Relaxed structures from a DFT study of Al on Si's site next to interstitial H in Si3N4 (P63/m)

They can include metastable forms, forms that only their symmetry keeps from distorting, and reference structures, such as a clean host or a free molecule. Many lattices were held, and may come from another functional. Learned potentials proposed many of the starting structures, and made any amorphous part.

A supercell with the defect (1 Al, 1 H, 48 N and 35 Si atoms), relaxed in r2SCAN:
85
Lattice="3.8027 -6.5865 -5.8122 3.8027 6.5865 -5.8122 7.6055 0 5.8122" pbc="T T T"
N 6.211 -1.982 -9.437
N 6.594 2.174 -9.447
N 10.02 -0.14 -9.343
Si 5.39 -1.525 -7.99
Si 10.017 -1.139 -7.983
Si 7.397 2.664 -7.999
Si 7.819 -2.661 -6.54
N 6.228 -1.966 -6.536
N 10.008 -0.213 -6.518
Si 5.174 1.151 -6.544
Si 9.83 1.505 -6.538
N 6.594 2.162 -6.54
N 7.676 4.341 -5.214
N 5.19 -4.611 -5.084
Si 3.607 -3.916 -5.089
N 3.803 -2.196 -5.068
N 8.622 -2.16 -5.084
N 11.407 -2.198 -5.091
Si 5.393 -1.517 -5.089
Si 13.002 -1.529 -5.086
Si 10.031 -1.156 -5.075
N 5.212 0.208 -5.087
N 12.831 0.2 -5.087
N 8.994 1.925 -5.076
Si 7.411 2.584 -5.076
N 4.754 4.363 -5.084
Al 6.154 5.504 -5.063
Si 6.023 -5.047 -3.611
N 7.614 -4.37 -3.633
N 10.387 -4.407 -3.635
Si 7.823 -2.664 -3.637
N 6.233 -1.963 -3.637
N 10.013 -0.215 -3.62
Si 12.798 1.145 -3.634
Si 5.171 1.157 -3.634
Si 9.83 1.502 -3.621
N 3.792 2.181 -3.617
N 6.589 2.169 -3.631
N 11.416 2.185 -3.637
Si 3.997 3.904 -3.637
N 10.045 4.611 -3.626
N 5.189 -4.57 -2.157
Si 11.196 -3.906 -2.184
N 8.629 -2.176 -2.182
N 11.403 -2.193 -2.166
Si 5.415 -1.502 -2.192
Si 10.029 -1.158 -2.174
Si 2.388 -1.121 -2.196
N 5.224 0.212 -2.181
N 12.824 0.201 -2.181
N 8.978 1.964 -2.183
Si 7.397 2.675 -2.179
N 4.816 4.412 -2.181
N 7.6 4.392 -2.236
Si 9.191 5.07 -2.181
N 3.798 -2.183 -2.136
N 2.407 -0.151 -0.813
Si 9 -5.437 -0.725
N 7.614 -4.399 -0.728
N 10.395 -4.408 -0.726
Si 7.831 -2.687 -0.734
N 6.257 -1.951 -0.736
N 9.992 -0.211 -0.728
Si 5.176 1.168 -0.73
Si 2.217 1.534 -0.747
Si 9.811 1.513 -0.728
N 3.809 2.215 -0.72
N 6.587 2.18 -0.73
N 11.399 2.18 -0.747
Si 11.603 3.902 -0.717
N 10.011 4.601 -0.738
H 3.816 -2.202 -0.459
N 8.625 -2.189 0.724
Si 5.481 -1.489 0.734
Si 10.022 -1.161 0.718
N 5.22 0.212 0.728
N 8.976 1.969 0.72
Si 7.394 2.674 0.725
Si 7.83 -2.691 2.184
N 9.981 -0.207 2.152
Si 5.177 1.166 2.186
Si 9.807 1.52 2.176
N 8.624 -2.189 3.635
N 5.228 0.207 3.632
N 8.979 2.004 3.617

A supercell with the defect (1 Al, 1 H, 48 N and 35 Si atoms), relaxed in HSE06:
85
Lattice="3.8027 -6.5865 -5.8122 3.8027 6.5865 -5.8122 7.6055 0 5.8122" pbc="T T T"
N 6.212 -1.982 -9.438
N 6.593 2.175 -9.447
N 10.019 -0.137 -9.342
Si 5.39 -1.527 -7.99
Si 10.017 -1.138 -7.983
Si 7.395 2.665 -8
Si 7.821 -2.661 -6.539
N 6.229 -1.967 -6.537
N 10.008 -0.213 -6.518
Si 5.173 1.15 -6.543
Si 9.83 1.506 -6.537
N 6.593 2.162 -6.541
N 7.677 4.34 -5.218
N 5.19 -4.61 -5.083
Si 3.605 -3.916 -5.09
N 3.803 -2.196 -5.068
N 8.624 -2.16 -5.083
N 11.407 -2.198 -5.092
Si 5.394 -1.519 -5.09
Si 13.002 -1.53 -5.087
Si 10.032 -1.156 -5.076
N 5.212 0.207 -5.086
N 12.83 0.199 -5.085
N 8.995 1.925 -5.075
Si 7.411 2.585 -5.077
N 4.753 4.363 -5.083
Al 6.155 5.506 -5.063
Si 6.023 -5.044 -3.61
N 7.614 -4.369 -3.631
N 10.386 -4.407 -3.636
Si 7.825 -2.664 -3.636
N 6.233 -1.965 -3.638
N 10.013 -0.214 -3.621
Si 12.797 1.144 -3.633
Si 5.171 1.155 -3.634
Si 9.83 1.504 -3.62
N 3.792 2.181 -3.615
N 6.588 2.169 -3.633
N 11.416 2.185 -3.637
Si 3.997 3.903 -3.636
N 10.046 4.61 -3.628
N 5.188 -4.57 -2.156
Si 11.195 -3.906 -2.184
N 8.63 -2.176 -2.181
N 11.403 -2.193 -2.166
Si 5.415 -1.504 -2.193
Si 10.03 -1.157 -2.175
Si 2.39 -1.12 -2.197
N 5.225 0.211 -2.18
N 12.823 0.2 -2.18
N 8.978 1.965 -2.182
Si 7.395 2.676 -2.18
N 4.817 4.412 -2.18
N 7.599 4.392 -2.239
Si 9.19 5.068 -2.182
N 3.798 -2.183 -2.137
N 2.409 -0.15 -0.815
Si 8.998 -5.438 -0.724
N 7.614 -4.399 -0.727
N 10.394 -4.408 -0.727
Si 7.833 -2.688 -0.733
N 6.257 -1.953 -0.738
N 9.993 -0.21 -0.728
Si 5.175 1.167 -0.729
Si 2.217 1.536 -0.746
Si 9.811 1.514 -0.727
N 3.809 2.215 -0.719
N 6.586 2.18 -0.731
N 11.399 2.18 -0.747
Si 11.603 3.901 -0.717
N 10.012 4.601 -0.739
H 3.817 -2.201 -0.46
N 8.626 -2.188 0.725
Si 5.481 -1.49 0.733
Si 10.023 -1.16 0.717
N 5.22 0.211 0.729
N 8.976 1.97 0.721
Si 7.393 2.675 0.724
Si 7.831 -2.691 2.185
N 9.984 -0.207 2.151
Si 5.176 1.165 2.186
Si 9.807 1.521 2.177
N 8.625 -2.188 3.636
N 5.227 0.207 3.633
N 8.978 2.004 3.619

A supercell with the defect (1 Al, 1 H, 48 N and 35 Si atoms), relaxed in PBEsol:
85
Lattice="3.8027 -6.5865 -5.8122 3.8027 6.5865 -5.8122 7.6055 0 5.8122" pbc="T T T"
N 6.223 -1.993 -9.437
N 6.577 2.172 -9.448
N 10.03 -0.125 -9.341
Si 5.397 -1.541 -7.99
Si 10.027 -1.127 -7.981
Si 7.379 2.664 -7.999
Si 7.836 -2.662 -6.538
N 6.238 -1.978 -6.536
N 10.014 -0.2 -6.517
Si 5.165 1.138 -6.544
Si 9.822 1.52 -6.537
N 6.58 2.159 -6.54
N 7.674 4.341 -5.224
N 5.18 -4.601 -5.083
Si 3.589 -3.915 -5.089
N 3.801 -2.196 -5.063
N 8.636 -2.154 -5.084
N 11.408 -2.198 -5.091
Si 5.398 -1.532 -5.089
Si 13.01 -1.545 -5.085
Si 10.042 -1.143 -5.074
N 5.208 0.195 -5.087
N 12.827 0.185 -5.087
N 8.983 1.934 -5.075
Si 7.394 2.592 -5.076
N 4.776 4.364 -5.083
Al 6.173 5.517 -5.062
Si 6.017 -5.03 -3.611
N 7.614 -4.368 -3.633
N 10.372 -4.41 -3.635
Si 7.84 -2.665 -3.637
N 6.241 -1.976 -3.638
N 10.019 -0.2 -3.619
Si 5.163 1.144 -3.634
Si 12.787 1.131 -3.634
Si 9.823 1.518 -3.62
N 3.793 2.182 -3.614
N 6.574 2.168 -3.63
N 11.415 2.184 -3.638
Si 4.016 3.902 -3.635
N 10.053 4.597 -3.625
N 5.179 -4.556 -2.157
Si 11.179 -3.904 -2.184
N 8.642 -2.172 -2.182
N 11.403 -2.193 -2.164
Si 5.422 -1.518 -2.192
Si 2.396 -1.107 -2.197
Si 10.039 -1.145 -2.173
N 5.222 0.198 -2.181
N 12.819 0.187 -2.181
N 8.968 1.975 -2.182
Si 7.38 2.677 -2.178
N 4.832 4.415 -2.18
N 7.599 4.391 -2.239
Si 9.197 5.053 -2.18
N 3.796 -2.183 -2.128
N 2.416 -0.138 -0.812
Si 8.988 -5.451 -0.725
N 7.613 -4.4 -0.729
N 10.379 -4.41 -0.726
Si 7.846 -2.69 -0.734
N 6.265 -1.963 -0.737
N 9.997 -0.197 -0.727
Si 5.164 1.154 -0.729
Si 9.805 1.529 -0.727
Si 2.21 1.55 -0.746
N 3.808 2.216 -0.718
N 6.572 2.176 -0.729
N 11.4 2.181 -0.748
Si 11.621 3.9 -0.716
N 10.023 4.589 -0.737
H 3.816 -2.203 -0.495
N 8.638 -2.186 0.724
Si 5.482 -1.507 0.734
Si 10.03 -1.148 0.717
N 5.213 0.197 0.729
N 8.967 1.981 0.721
Si 7.377 2.676 0.726
Si 7.845 -2.693 2.183
N 9.986 -0.193 2.151
Si 5.165 1.152 2.186
Si 9.801 1.536 2.177
N 8.638 -2.187 3.634
N 5.226 0.193 3.632
N 8.97 2.016 3.619

A supercell with the defect (1 Al, 1 H, 48 N and 35 Si atoms), relaxed in RPBE:
85
Lattice="3.8027 -6.5865 -5.8122 3.8027 6.5865 -5.8122 7.6055 0 5.8122" pbc="T T T"
N 6.223 -1.989 -9.437
N 6.582 2.169 -9.447
N 10.025 -0.127 -9.341
Si 5.397 -1.538 -7.99
Si 10.025 -1.129 -7.981
Si 7.382 2.665 -8
Si 7.833 -2.66 -6.539
N 6.238 -1.972 -6.536
N 10.01 -0.202 -6.517
Si 5.167 1.139 -6.544
Si 9.822 1.517 -6.537
N 6.584 2.156 -6.541
N 7.674 4.341 -5.217
N 5.179 -4.607 -5.083
Si 3.592 -3.916 -5.089
N 3.802 -2.196 -5.066
N 8.632 -2.152 -5.084
N 11.408 -2.198 -5.092
Si 5.399 -1.529 -5.09
Si 13.01 -1.542 -5.085
Si 10.04 -1.144 -5.074
N 5.212 0.197 -5.087
N 12.832 0.187 -5.087
N 8.983 1.929 -5.075
Si 7.396 2.586 -5.075
N 4.773 4.367 -5.083
Al 6.167 5.518 -5.061
Si 6.017 -5.033 -3.611
N 7.614 -4.368 -3.633
N 10.376 -4.413 -3.635
Si 7.837 -2.663 -3.637
N 6.242 -1.97 -3.638
N 10.015 -0.203 -3.62
Si 5.164 1.145 -3.634
Si 12.79 1.132 -3.634
Si 9.823 1.515 -3.62
N 3.792 2.182 -3.615
N 6.577 2.166 -3.63
N 11.416 2.184 -3.638
Si 4.013 3.903 -3.636
N 10.054 4.602 -3.625
N 5.18 -4.56 -2.157
Si 11.181 -3.906 -2.184
N 8.638 -2.17 -2.182
N 11.403 -2.193 -2.165
Si 5.421 -1.515 -2.193
Si 2.394 -1.109 -2.197
Si 10.036 -1.146 -2.174
N 5.225 0.201 -2.181
N 12.824 0.189 -2.181
N 8.967 1.97 -2.182
Si 7.382 2.676 -2.178
N 4.828 4.418 -2.18
N 7.6 4.391 -2.24
Si 9.197 5.057 -2.18
N 3.796 -2.182 -2.138
N 2.41 -0.14 -0.812
Si 8.992 -5.449 -0.725
N 7.613 -4.4 -0.729
N 10.383 -4.413 -0.726
Si 7.844 -2.688 -0.734
N 6.266 -1.957 -0.737
N 9.992 -0.199 -0.727
Si 5.166 1.156 -0.729
Si 2.21 1.547 -0.746
Si 9.805 1.526 -0.727
N 3.808 2.216 -0.718
N 6.575 2.174 -0.729
N 11.4 2.181 -0.748
Si 11.619 3.901 -0.716
N 10.022 4.593 -0.737
H 3.817 -2.203 -0.471
N 8.634 -2.184 0.724
Si 5.486 -1.502 0.734
Si 10.028 -1.15 0.717
N 5.215 0.2 0.729
N 8.966 1.976 0.72
Si 7.38 2.675 0.725
Si 7.844 -2.692 2.184
N 9.98 -0.195 2.151
Si 5.168 1.153 2.186
Si 9.8 1.533 2.176
N 8.635 -2.185 3.635
N 5.23 0.195 3.632
N 8.969 2.012 3.618
